Relaxed crystal structures

Na15Pb4 (I-43d), relaxed in r2SCAN:
{"group": "I-43d", "cell": {"a": 13.204}, "sites": [["Na", "12a", 0.375, 0, 0.25], ["Na", "48e", 0.1235, 0.1522, 0.9609], ["Pb", "16c", 0.2082, 0.2082, 0.2082]]}

Na6HgCd (Fm-3m), relaxed in r2SCAN:
{"group": "Fm-3m", "cell": {"a": 9.749}, "sites": [["Na", "24d", 0, 0.25, 0.25], ["Cd", "4a", 0, 0, 0], ["Hg", "4b", 0.5, 0.5, 0.5]]}

Na7HgCd (F222), relaxed in r2SCAN:
{"group": "F222", "cell": {"a": 10.931, "b": 18.234, "c": 5.87}, "sites": [["Cd", "4a", 0, 0, 0], ["Hg", "4b", 0, 0, 0.5], ["Na", "4c", 0.25, 0.25, 0.25], ["Na", "8i", 0.25, 0.0524, 0.25], ["Na", "16k", 0.9147, 0.15, 0.253]]}

Na11Hg2Cd2 (C222), relaxed in r2SCAN:
{"group": "C222", "cell": {"a": 10.976, "b": 5.856, "c": 14.648}, "sites": [["Na", "2a", 0, 0, 0], ["Na", "8l", 0.3357, -0.003, 0.1248], ["Na", "4i", 0, 0, 0.2474], ["Na", "4j", 0, 0.5, 0.3749], ["Na", "4f", 0.1668, 0, 0.5], ["Cd", "4k", 0.25, 0.25, 0.3111], ["Hg", "4k", 0.25, 0.25, 0.6882]]}

Na7CdPb (F222), relaxed in r2SCAN:
{"group": "F222", "cell": {"a": 10.831, "b": 18.148, "c": 6.25}, "sites": [["Cd", "4a", 0, 0, 0], ["Pb", "4b", 0, 0, 0.5], ["Na", "4c", 0.25, 0.25, 0.25], ["Na", "8i", 0.25, 0.0518, 0.25], ["Na", "16k", 0.9184, 0.1517, 0.2543]]}

Na11Hg2Cd2 (P-3m1), relaxed in r2SCAN:
{"group": "P-3m1", "cell": {"a": 5.435, "c": 16.43}, "sites": [["Na", "1a", 0, 0, 0], ["Na", "2c", 0, 0, 0.2014], ["Cd", "2c", 0, 0, 0.408], ["Hg", "2d", "1/3", "2/3", 0.1314], ["Na", "2d", "1/3", "2/3", 0.33], ["Na", "2d", "1/3", "2/3", 0.5306], ["Na", "2d", "1/3", "2/3", 0.73], ["Na", "2d", "1/3", "2/3", 0.9322]]}

Na11Hg2Cd2 (Cmm2), relaxed in r2SCAN:
{"group": "Cmm2", "cell": {"a": 10.961, "b": 5.91, "c": 14.6}, "sites": [["Na", "2a", 0, 0, 0], ["Na", "4d", 0.3359, 0, 0.1245], ["Na", "4d", 0.3352, 0, 0.8746], ["Na", "2a", 0, 0, 0.2477], ["Na", "2a", 0, 0, 0.7523], ["Na", "2b", 0, 0.5, 0.3789], ["Na", "2b", 0, 0.5, 0.6291], ["Na", "4d", 0.1666, 0, 0.5046], ["Cd", "4c", 0.25, 0.25, 0.3136], ["Hg", "4c", 0.25, 0.25, 0.6904]]}
